Relaxed crystal structures

Rb2PtTe2 (Immm), relaxed in r2SCAN:
{"group": "Immm", "cell": {"a": 4.019, "b": 8.177, "c": 10.767}, "sites": [["Rb", "4i", 0, 0, 0.2975], ["Pt", "2b", 0, 0.5, 0.5], ["Te", "4g", 0, 0.2133, 0]]}

Rb2PtC2 (P-3m1), relaxed in r2SCAN:
{"group": "P-3m1", "cell": {"a": 5.397, "c": 5.207}, "sites": [["Rb", "2d", "1/3", "2/3", 0.2811], ["Pt", "1a", 0, 0, 0], ["C", "2c", 0, 0, 0.3784]]}

Rb2PtI6 (Fm-3m), relaxed in r2SCAN:
{"group": "Fm-3m", "cell": {"a": 11.376}, "sites": [["Rb", "8c", 0.25, 0.25, 0.25], ["Pt", "4a", 0, 0, 0], ["I", "24e", 0.2369, 0, 0]]}

RbNa2PtAu (I4mm), relaxed in r2SCAN:
{"group": "I4mm", "cell": {"a": 4.725, "c": 12.451}, "sites": [["Rb", "2a", 0, 0, 0], ["Na", "4b", 0, 0.5, 0.2645], ["Pt", "2a", 0, 0, 0.3985], ["Au", "2a", 0, 0, 0.6132]]}

Rb2PtS2 (Immm), relaxed in r2SCAN:
{"group": "Immm", "cell": {"a": 3.649, "b": 7.332, "c": 9.877}, "sites": [["Rb", "4i", 0, 0, 0.3083], ["Pt", "2b", 0, 0.5, 0.5], ["S", "4g", 0, 0.2084, 0]]}

Rb2PtTe (Cmcm), relaxed in r2SCAN:
{"group": "Cmcm", "cell": {"a": 10.908, "b": 7.192, "c": 7.557}, "sites": [["Rb", "8g", 0.1669, 0.7038, 0.25], ["Pt", "4a", 0, 0, 0], ["Te", "4c", 0, 0.2444, 0.25]]}

Rb2PtO2 (Immm), relaxed in r2SCAN:
{"group": "Immm", "cell": {"a": 3.241, "b": 6.156, "c": 9.111}, "sites": [["Rb", "4i", 0, 0, 0.323], ["Pt", "2b", 0, 0.5, 0.5], ["O", "4g", 0, 0.21, 0]]}

CsRbPtHg (F-43m), relaxed in r2SCAN:
{"group": "F-43m", "cell": {"a": 8.265}, "sites": [["Rb", "4c", 0.25, 0.25, 0.25], ["Cs", "4d", 0.75, 0.75, 0.75], ["Pt", "4a", 0, 0, 0], ["Hg", "4b", 0.5, 0.5, 0.5]]}

CsRbPtCd (F-43m), relaxed in r2SCAN:
{"group": "F-43m", "cell": {"a": 8.315}, "sites": [["Rb", "4c", 0.25, 0.25, 0.25], ["Cs", "4d", 0.75, 0.75, 0.75], ["Pt", "4a", 0, 0, 0], ["Cd", "4b", 0.5, 0.5, 0.5]]}
